Relaxed structures from a DFT study of Sn on Ga's site at the threading edge (a-type) dislocation in GaN (P63mc)

They can include metastable forms and reference structures, such as a clean host or a free molecule. Learned potentials proposed many of the starting structures, and made any amorphous part.

The defect in the perfect supercell (Ga335N336Sn), relaxed in r2SCAN:
672
Lattice="17.5099 -19.2996 0 20.6935 19.2996 0 0 0 10.3674" pbc="T T T"
Ga 15.883 -14.655 0.006
Ga 19.137 -14.654 0.006
Ga 1.617 -0.975 0.006
Ga 36.586 -0.975 0.006
Ga 3.244 1.843 0.006
Ga 34.959 1.843 0.006
N 22.288 -14.703 1.95
N 11.14 -11.946 1.948
N 14.322 -11.943 1.95
N 20.698 -11.942 1.95
N 23.88 -11.946 1.948
N 9.55 -9.19 1.948
N 12.732 -9.187 1.948
N 15.917 -9.187 1.948
N 19.103 -9.187 1.948
N 22.288 -9.187 1.948
N 25.47 -9.189 1.948
N 7.959 -6.434 1.948
N 11.142 -6.432 1.948
N 14.326 -6.431 1.948
N 17.51 -6.431 1.948
N 20.694 -6.431 1.948
N 23.878 -6.431 1.948
N 27.061 -6.433 1.947
N 30.243 -6.435 1.948
N 6.369 -3.678 1.948
N 9.552 -3.676 1.948
N 12.735 -3.675 1.947
N 15.919 -3.675 1.947
N 19.102 -3.674 1.947
N 22.285 -3.675 1.947
N 25.468 -3.675 1.947
N 28.651 -3.677 1.948
N 31.834 -3.679 1.948
N 7.962 -0.919 1.948
N 11.145 -0.919 1.948
N 14.328 -0.918 1.947
N 17.51 -0.918 1.947
N 20.693 -0.918 1.947
N 23.876 -0.918 1.947
N 27.058 -0.919 1.948
N 30.241 -0.92 1.948
N 6.374 1.839 1.95
N 9.555 1.839 1.948
N 12.737 1.839 1.947
N 15.919 1.838 1.947
N 19.102 1.838 1.947
N 22.284 1.838 1.947
N 25.466 1.838 1.947
N 28.648 1.838 1.948
N 31.829 1.839 1.95
N 7.962 4.596 1.948
N 11.145 4.596 1.948
N 14.327 4.595 1.947
N 17.51 4.595 1.947
N 20.693 4.595 1.947
N 23.876 4.595 1.947
N 27.058 4.595 1.948
N 30.241 4.596 1.948
N 33.425 4.596 1.95
N 9.553 7.353 1.948
N 12.735 7.351 1.947
N 15.918 7.351 1.947
N 19.101 7.351 1.947
N 22.284 7.351 1.947
N 25.468 7.351 1.948
N 28.651 7.352 1.948
N 11.143 10.109 1.948
N 14.326 10.107 1.948
N 17.509 10.107 1.948
N 20.693 10.106 1.948
N 23.877 10.107 1.948
N 27.06 10.107 1.948
N 15.916 12.862 1.948
N 19.101 12.863 1.948
N 22.285 12.863 1.948
N 25.47 12.862 1.948
N 17.507 15.617 1.95
N 20.693 15.62 1.95
N 23.879 15.617 1.95
N 15.917 -14.701 1.955
N 19.102 -14.701 1.955
N 17.51 -11.943 1.95
N 1.595 -0.922 1.955
N 4.779 -0.921 1.95
N 33.424 -0.922 1.95
N 36.608 -0.922 1.955
N 3.187 1.837 1.955
N 35.016 1.836 1.955
N 17.51 -17.462 2.051
Ga 14.317 -15.619 2.593
Ga 17.51 -15.582 2.631
Ga 20.703 -15.618 2.593
Ga 12.729 -12.862 2.589
Ga 22.291 -12.861 2.589
Ga 15.914 -12.849 2.592
Ga 19.106 -12.849 2.592
Ga 11.141 -10.107 2.587
Ga 14.324 -10.101 2.588
Ga 17.51 -10.099 2.588
Ga 20.697 -10.1 2.588
Ga 23.88 -10.106 2.587
Ga 27.062 -10.109 2.587
Ga 9.552 -7.352 2.587
Ga 25.469 -7.351 2.586
Ga 28.651 -7.353 2.586
Ga 12.734 -7.348 2.587
Ga 15.918 -7.347 2.587
Ga 19.103 -7.346 2.587
Ga 22.287 -7.348 2.587
Ga 4.781 -4.602 2.588
Ga 7.963 -4.598 2.587
Ga 11.145 -4.594 2.587
Ga 14.327 -4.592 2.586
Ga 17.51 -4.592 2.586
Ga 20.694 -4.592 2.586
Ga 23.876 -4.593 2.586
Ga 27.058 -4.596 2.586
Ga 30.24 -4.598 2.587
Ga 3.196 -1.851 2.592
Ga 35.007 -1.851 2.592
Ga 6.375 -1.843 2.588
Ga 9.556 -1.839 2.587
Ga 12.737 -1.837 2.586
Ga 15.919 -1.836 2.586
Ga 19.102 -1.836 2.586
Ga 22.284 -1.837 2.586
Ga 25.466 -1.838 2.586
Ga 28.647 -1.84 2.587
Ga 31.827 -1.843 2.588
Ga 1.628 0.898 2.632
Ga 4.792 0.914 2.592
Ga 7.968 0.918 2.588
Ga 11.148 0.919 2.587
Ga 14.329 0.919 2.586
Ga 17.511 0.92 2.586
Ga 20.693 0.919 2.586
Ga 23.874 0.919 2.586
Ga 27.055 0.918 2.587
Ga 30.235 0.917 2.588
Ga 33.411 0.914 2.592
Ga 36.575 0.898 2.632
Ga 6.374 3.678 2.589
Ga 9.556 3.677 2.587
Ga 12.737 3.676 2.586
Ga 15.919 3.676 2.586
Ga 19.101 3.676 2.586
Ga 22.284 3.676 2.586
Ga 25.466 3.676 2.586
Ga 28.648 3.676 2.587
Ga 31.829 3.678 2.589
Ga 7.963 6.435 2.587
Ga 11.145 6.433 2.587
Ga 14.327 6.432 2.586
Ga 17.51 6.432 2.586
Ga 20.693 6.432 2.586
Ga 23.876 6.432 2.586
Ga 27.058 6.433 2.587
Ga 30.241 6.434 2.587
Ga 12.734 9.189 2.586
Ga 15.917 9.188 2.586
Ga 19.101 9.187 2.586
Ga 22.285 9.187 2.586
Ga 25.468 9.188 2.586
Ga 28.652 9.19 2.587
Ga 14.323 11.943 2.587
Ga 17.508 11.942 2.587
Ga 20.693 11.942 2.587
Ga 23.878 11.943 2.587
Ga 27.063 11.944 2.587
Ga 15.912 14.697 2.588
Ga 19.099 14.697 2.589
Ga 22.287 14.697 2.589
Ga 20.693 17.451 2.593
N 14.322 -15.621 4.543
N 20.698 -15.621 4.543
N 12.733 -12.864 4.542
N 15.916 -12.859 4.542
N 19.104 -12.859 4.542
N 22.287 -12.864 4.542
N 11.142 -10.108 4.54
N 14.325 -10.104 4.54
N 17.51 -10.105 4.541
N 20.695 -10.104 4.54
N 23.878 -10.107 4.54
N 27.061 -10.109 4.539
N 9.552 -7.352 4.54
N 25.469 -7.351 4.539
N 28.651 -7.353 4.539
N 12.735 -7.35 4.54
N 15.918 -7.349 4.54
N 19.102 -7.349 4.54
N 22.286 -7.349 4.539
N 4.779 -4.599 4.54
N 7.962 -4.596 4.54
N 11.144 -4.594 4.539
N 14.327 -4.593 4.539
N 17.51 -4.593 4.539
N 20.693 -4.593 4.539
N 23.877 -4.594 4.539
N 27.059 -4.595 4.539
N 30.241 -4.597 4.54
N 3.189 -1.843 4.542
N 6.371 -1.84 4.541
N 9.554 -1.838 4.54
N 12.736 -1.837 4.539
N 15.919 -1.837 4.539
N 19.102 -1.837 4.539
N 22.284 -1.837 4.539
N 25.467 -1.838 4.539
N 28.649 -1.839 4.54
N 31.832 -1.841 4.541
N 35.014 -1.844 4.542
N 4.783 0.917 4.542
N 7.964 0.918 4.54
N 11.146 0.919 4.54
N 14.328 0.919 4.539
N 17.51 0.92 4.539
N 20.693 0.919 4.539
N 23.875 0.919 4.539
N 27.057 0.919 4.539
N 30.239 0.918 4.54
N 33.421 0.917 4.542
N 6.37 3.677 4.542
N 9.553 3.676 4.54
N 12.736 3.676 4.539
N 15.919 3.676 4.539
N 19.101 3.676 4.539
N 22.284 3.676 4.539
N 25.467 3.676 4.539
N 28.65 3.676 4.54
N 31.833 3.676 4.542
N 7.961 6.434 4.54
N 11.143 6.433 4.539
N 14.327 6.433 4.539
N 17.51 6.432 4.539
N 20.693 6.432 4.539
N 23.876 6.432 4.539
N 27.059 6.433 4.54
N 30.243 6.434 4.54
N 12.734 9.189 4.539
N 15.917 9.189 4.539
N 19.101 9.188 4.539
N 22.285 9.188 4.539
N 25.469 9.189 4.539
N 28.652 9.19 4.54
N 14.324 11.945 4.54
N 17.509 11.945 4.54
N 20.693 11.945 4.54
N 23.878 11.945 4.54
N 27.062 11.945 4.54
N 15.914 14.7 4.54
N 19.1 14.701 4.542
N 22.286 14.701 4.542
N 20.693 17.456 4.543
N 17.51 -15.616 4.57
N 1.599 0.915 4.57
N 36.605 0.915 4.57
Ga 17.51 -17.462 5.189
Ga 15.904 -14.691 5.182
Ga 19.116 -14.691 5.182
Ga 22.295 -14.699 5.181
Ga 11.138 -11.944 5.179
Ga 14.32 -11.939 5.18
Ga 17.51 -11.938 5.181
Ga 20.7 -11.938 5.18
Ga 23.882 -11.943 5.179
Ga 9.549 -9.189 5.178
Ga 12.732 -9.186 5.179
Ga 15.917 -9.184 5.179
Ga 19.103 -9.184 5.179
Ga 22.289 -9.185 5.178
Ga 25.471 -9.188 5.178
Ga 7.96 -6.435 5.178
Ga 11.142 -6.431 5.178
Ga 14.326 -6.43 5.178
Ga 17.51 -6.429 5.178
Ga 20.695 -6.429 5.178
Ga 23.878 -6.431 5.178
Ga 27.06 -6.433 5.178
Ga 30.242 -6.436 5.178
Ga 6.371 -3.68 5.179
Ga 9.553 -3.677 5.178
Ga 12.736 -3.675 5.178
Ga 15.919 -3.674 5.178
Ga 19.102 -3.674 5.178
Ga 22.285 -3.674 5.178
Ga 25.468 -3.675 5.178
Ga 28.649 -3.678 5.178
Ga 31.832 -3.68 5.179
Ga 1.596 -0.938 5.182
Ga 4.783 -0.923 5.181
Ga 7.965 -0.92 5.179
Ga 11.146 -0.919 5.178
Ga 14.328 -0.918 5.178
Ga 17.511 -0.918 5.178
Ga 20.693 -0.918 5.178
Ga 23.875 -0.918 5.178
Ga 27.057 -0.919 5.178
Ga 30.238 -0.921 5.179
Ga 33.42 -0.924 5.181
Ga 36.607 -0.939 5.183
Ga 3.202 1.844 5.183
Ga 6.378 1.839 5.18
Ga 9.557 1.839 5.179
Ga 12.738 1.839 5.178
Ga 15.919 1.838 5.178
Ga 19.102 1.838 5.178
Ga 22.284 1.838 5.178
Ga 25.465 1.838 5.178
Ga 28.646 1.838 5.179
Ga 31.825 1.839 5.18
Ga 35.001 1.843 5.182
Ga 7.965 4.597 5.179
Ga 11.146 4.596 5.178
Ga 14.328 4.595 5.178
Ga 17.51 4.594 5.178
Ga 20.693 4.594 5.178
Ga 23.875 4.595 5.178
Ga 27.057 4.595 5.178
Ga 30.238 4.597 5.179
Ga 33.419 4.6 5.181
Ga 9.554 7.354 5.178
Ga 12.736 7.351 5.178
Ga 15.918 7.35 5.178
Ga 19.101 7.35 5.178
Ga 22.284 7.35 5.178
Ga 25.467 7.351 5.178
Ga 28.65 7.352 5.178
Ga 11.143 10.109 5.178
Ga 14.325 10.106 5.178
Ga 17.509 10.105 5.178
Ga 20.693 10.105 5.178
Ga 23.877 10.106 5.178
Ga 27.06 10.107 5.178
Ga 15.915 12.86 5.178
Ga 19.1 12.859 5.179
Ga 22.286 12.86 5.179
Ga 25.471 12.861 5.179
Ga 17.505 15.613 5.18
Ga 20.693 15.612 5.181
Ga 23.881 15.614 5.18
N 15.906 -14.694 7.133
N 19.114 -14.693 7.133
N 22.29 -14.702 7.135
N 11.139 -11.946 7.132
N 14.321 -11.941 7.132
N 17.51 -11.942 7.134
N 20.699 -11.941 7.132
N 23.88 -11.945 7.132
N 9.549 -9.19 7.131
N 12.732 -9.187 7.131
N 15.917 -9.186 7.132
N 19.103 -9.186 7.132
N 22.288 -9.186 7.131
N 25.471 -9.189 7.131
N 7.959 -6.434 7.131
N 11.142 -6.432 7.131
N 14.326 -6.431 7.131
N 17.51 -6.43 7.131
N 20.694 -6.431 7.131
N 23.878 -6.431 7.131
N 27.061 -6.433 7.131
N 30.243 -6.435 7.131
N 6.369 -3.679 7.132
N 9.552 -3.676 7.131
N 12.735 -3.675 7.131
N 15.919 -3.674 7.131
N 19.102 -3.674 7.131
N 22.285 -3.675 7.131
N 25.468 -3.675 7.131
N 28.651 -3.677 7.131
N 31.833 -3.679 7.132
N 1.595 -0.935 7.133
N 4.779 -0.921 7.134
N 7.962 -0.919 7.132
N 11.145 -0.919 7.131
N 14.328 -0.918 7.131
N 17.51 -0.918 7.131
N 20.693 -0.918 7.131
N 23.876 -0.918 7.131
N 27.058 -0.919 7.131
N 30.241 -0.92 7.132
N 33.424 -0.922 7.134
N 36.608 -0.936 7.133
N 3.199 1.843 7.133
N 6.375 1.839 7.133
N 9.556 1.839 7.131
N 12.737 1.839 7.131
N 15.919 1.838 7.131
N 19.102 1.838 7.131
N 22.284 1.838 7.131
N 25.466 1.838 7.131
N 28.647 1.838 7.131
N 31.828 1.839 7.132
N 35.004 1.843 7.133
N 7.963 4.597 7.132
N 11.145 4.595 7.131
N 14.328 4.595 7.131
N 17.51 4.595 7.131
N 20.693 4.595 7.131
N 23.875 4.595 7.131
N 27.058 4.595 7.131
N 30.24 4.596 7.132
N 33.423 4.597 7.135
N 9.553 7.353 7.131
N 12.736 7.351 7.131
N 15.918 7.351 7.131
N 19.101 7.351 7.131
N 22.285 7.351 7.131
N 25.467 7.351 7.131
N 28.65 7.352 7.131
N 11.143 10.109 7.131
N 14.326 10.107 7.131
N 17.509 10.106 7.131
N 20.693 10.106 7.131
N 23.877 10.107 7.131
N 27.06 10.107 7.131
N 15.916 12.861 7.131
N 19.101 12.862 7.132
N 22.285 12.862 7.132
N 25.47 12.862 7.131
N 17.506 15.615 7.132
N 20.693 15.618 7.135
N 23.88 15.616 7.132
N 17.51 -17.462 7.164
Ga 17.51 -15.59 7.726
Ga 1.621 0.902 7.726
Ga 36.582 0.902 7.725
Ga 14.316 -15.618 7.773
Ga 20.704 -15.618 7.773
Ga 12.729 -12.861 7.771
Ga 22.291 -12.86 7.771
Ga 15.913 -12.849 7.77
Ga 19.107 -12.849 7.77
Ga 11.14 -10.106 7.77
Ga 14.323 -10.1 7.77
Ga 17.51 -10.099 7.771
Ga 20.697 -10.1 7.77
Ga 23.88 -10.105 7.77
Ga 27.062 -10.109 7.77
Ga 9.552 -7.352 7.77
Ga 25.469 -7.351 7.77
Ga 28.651 -7.353 7.77
Ga 12.734 -7.348 7.77
Ga 15.918 -7.346 7.77
Ga 19.103 -7.346 7.77
Ga 22.287 -7.347 7.77
Ga 4.781 -4.603 7.77
Ga 7.963 -4.598 7.77
Ga 11.145 -4.594 7.77
Ga 14.327 -4.592 7.77
Ga 17.511 -4.592 7.77
Ga 20.694 -4.592 7.77
Ga 23.877 -4.593 7.77
Ga 27.058 -4.596 7.77
Ga 30.24 -4.599 7.77
Ga 3.196 -1.852 7.77
Ga 35.007 -1.852 7.77
Ga 6.376 -1.843 7.771
Ga 9.556 -1.839 7.77
Ga 12.737 -1.837 7.77
Ga 15.919 -1.836 7.77
Ga 19.102 -1.836 7.77
Ga 22.284 -1.837 7.77
Ga 25.466 -1.838 7.77
Ga 28.647 -1.84 7.77
Ga 31.827 -1.843 7.771
Ga 4.793 0.915 7.77
Ga 7.969 0.918 7.77
Ga 11.148 0.919 7.77
Ga 14.329 0.919 7.77
Ga 17.511 0.92 7.77
Ga 20.693 0.919 7.77
Ga 23.874 0.919 7.77
Ga 27.055 0.918 7.77
Ga 30.234 0.917 7.77
Ga 33.41 0.915 7.77
Ga 6.376 3.678 7.771
Ga 9.556 3.677 7.77
Ga 12.737 3.676 7.77
Ga 15.919 3.676 7.77
Ga 19.102 3.676 7.77
Ga 22.284 3.676 7.77
Ga 25.466 3.676 7.77
Ga 28.647 3.676 7.77
Ga 31.828 3.677 7.771
Ga 7.963 6.435 7.771
Ga 11.145 6.433 7.77
Ga 14.327 6.432 7.77
Ga 17.51 6.432 7.77
Ga 20.693 6.432 7.77
Ga 23.876 6.432 7.77
Ga 27.058 6.433 7.77
Ga 30.24 6.434 7.771
Ga 12.734 9.189 7.77
Ga 15.917 9.188 7.77
Ga 19.101 9.187 7.77
Ga 22.285 9.187 7.77
Ga 25.468 9.188 7.77
Ga 28.652 9.19 7.77
Ga 14.323 11.943 7.77
Ga 17.508 11.942 7.77
Ga 20.693 11.942 7.77
Ga 23.878 11.942 7.77
Ga 27.063 11.944 7.77
Ga 15.912 14.696 7.77
Ga 19.099 14.696 7.771
Ga 22.288 14.696 7.771
Ga 20.693 17.45 7.773
N 14.325 -15.623 9.731
N 20.695 -15.623 9.731
N 17.51 -15.523 9.696
N 12.732 -12.863 9.725
N 22.288 -12.862 9.725
N 15.911 -12.841 9.725
N 19.109 -12.841 9.725
N 11.142 -10.107 9.724
N 14.323 -10.098 9.723
N 17.51 -10.099 9.724
N 20.697 -10.098 9.723
N 23.878 -10.107 9.723
N 27.061 -10.109 9.723
N 9.552 -7.352 9.723
N 25.469 -7.351 9.723
N 28.651 -7.354 9.723
N 12.734 -7.348 9.723
N 15.918 -7.347 9.723
N 19.102 -7.346 9.723
N 22.287 -7.347 9.723
N 4.783 -4.604 9.723
N 7.963 -4.598 9.723
N 11.145 -4.594 9.723
N 14.327 -4.593 9.723
N 17.51 -4.592 9.723
N 20.694 -4.592 9.723
N 23.876 -4.593 9.723
N 27.058 -4.596 9.723
N 30.24 -4.598 9.723
N 3.202 -1.857 9.725
N 35.001 -1.857 9.725
N 6.376 -1.843 9.724
N 9.556 -1.839 9.723
N 12.737 -1.837 9.723
N 15.919 -1.837 9.723
N 19.102 -1.836 9.723
N 22.284 -1.837 9.723
N 25.466 -1.838 9.723
N 28.647 -1.84 9.723
N 31.827 -1.843 9.724
N 1.679 0.868 9.696
N 4.801 0.913 9.725
N 7.971 0.917 9.723
N 11.148 0.919 9.723
N 14.329 0.919 9.723
N 17.511 0.92 9.723
N 20.693 0.919 9.723
N 23.874 0.919 9.723
N 27.055 0.918 9.723
N 30.232 0.916 9.723
N 33.403 0.912 9.725
N 36.524 0.868 9.696
N 6.372 3.676 9.725
N 9.554 3.676 9.723
N 12.736 3.676 9.723
N 15.919 3.676 9.723
N 19.101 3.676 9.723
N 22.284 3.676 9.723
N 25.467 3.676 9.723
N 28.649 3.676 9.724
N 31.831 3.676 9.725
N 7.961 6.434 9.724
N 11.144 6.433 9.723
N 14.327 6.432 9.723
N 17.51 6.432 9.723
N 20.693 6.432 9.723
N 23.876 6.432 9.723
N 27.059 6.433 9.723
N 30.242 6.434 9.724
N 12.733 9.188 9.723
N 15.917 9.188 9.723
N 19.101 9.188 9.723
N 22.285 9.188 9.723
N 25.469 9.188 9.723
N 28.653 9.189 9.723
N 14.323 11.943 9.723
N 17.508 11.944 9.723
N 20.693 11.944 9.724
N 23.878 11.944 9.724
N 27.064 11.943 9.723
N 15.91 14.695 9.723
N 19.099 14.7 9.725
N 22.287 14.7 9.725
N 20.693 17.459 9.731
Sn 17.51 -17.462 10.358
Ga 22.3 -14.696 10.365
Ga 11.136 -11.943 10.363
Ga 14.314 -11.928 10.364
Ga 17.51 -11.929 10.365
Ga 20.706 -11.928 10.364
Ga 23.884 -11.942 10.363
Ga 9.549 -9.189 10.362
Ga 12.73 -9.182 10.363
Ga 15.916 -9.181 10.363
Ga 19.104 -9.181 10.363
Ga 22.291 -9.182 10.362
Ga 25.471 -9.188 10.362
Ga 7.961 -6.436 10.362
Ga 11.142 -6.431 10.362
Ga 14.326 -6.429 10.362
Ga 17.51 -6.428 10.362
Ga 20.695 -6.428 10.362
Ga 23.879 -6.43 10.362
Ga 27.06 -6.433 10.362
Ga 30.242 -6.437 10.362
Ga 6.373 -3.682 10.363
Ga 9.554 -3.677 10.362
Ga 12.736 -3.674 10.362
Ga 15.919 -3.673 10.362
Ga 19.102 -3.673 10.362
Ga 22.285 -3.674 10.362
Ga 25.467 -3.675 10.362
Ga 28.648 -3.678 10.362
Ga 31.829 -3.683 10.363
Ga 4.791 -0.928 10.365
Ga 7.968 -0.921 10.363
Ga 11.147 -0.919 10.362
Ga 14.329 -0.918 10.362
Ga 17.511 -0.918 10.361
Ga 20.693 -0.918 10.361
Ga 23.875 -0.918 10.362
Ga 27.056 -0.919 10.362
Ga 30.235 -0.922 10.363
Ga 33.412 -0.929 10.365
Ga 6.39 1.839 10.364
Ga 9.561 1.839 10.363
Ga 12.739 1.839 10.362
Ga 15.92 1.839 10.362
Ga 19.102 1.838 10.361
Ga 22.283 1.838 10.361
Ga 25.464 1.838 10.362
Ga 28.642 1.838 10.363
Ga 31.813 1.839 10.364
Ga 7.967 4.598 10.363
Ga 11.147 4.596 10.362
Ga 14.328 4.595 10.362
Ga 17.51 4.594 10.361
Ga 20.693 4.594 10.361
Ga 23.875 4.595 10.362
Ga 27.056 4.595 10.362
Ga 30.236 4.597 10.363
Ga 33.413 4.603 10.365
Ga 19.101 7.35 10.362
Ga 22.284 7.35 10.362
Ga 9.554 7.354 10.362
Ga 12.736 7.351 10.362
Ga 15.918 7.35 10.362
Ga 25.467 7.351 10.362
Ga 28.649 7.352 10.362
Ga 11.143 10.108 10.362
Ga 14.325 10.105 10.362
Ga 17.509 10.105 10.362
Ga 20.693 10.104 10.362
Ga 23.877 10.105 10.362
Ga 27.061 10.106 10.362
Ga 15.914 12.857 10.363
Ga 19.1 12.857 10.363
Ga 22.286 12.858 10.363
Ga 25.473 12.858 10.363
Ga 17.499 15.602 10.364
Ga 20.693 15.606 10.365
Ga 23.887 15.603 10.364
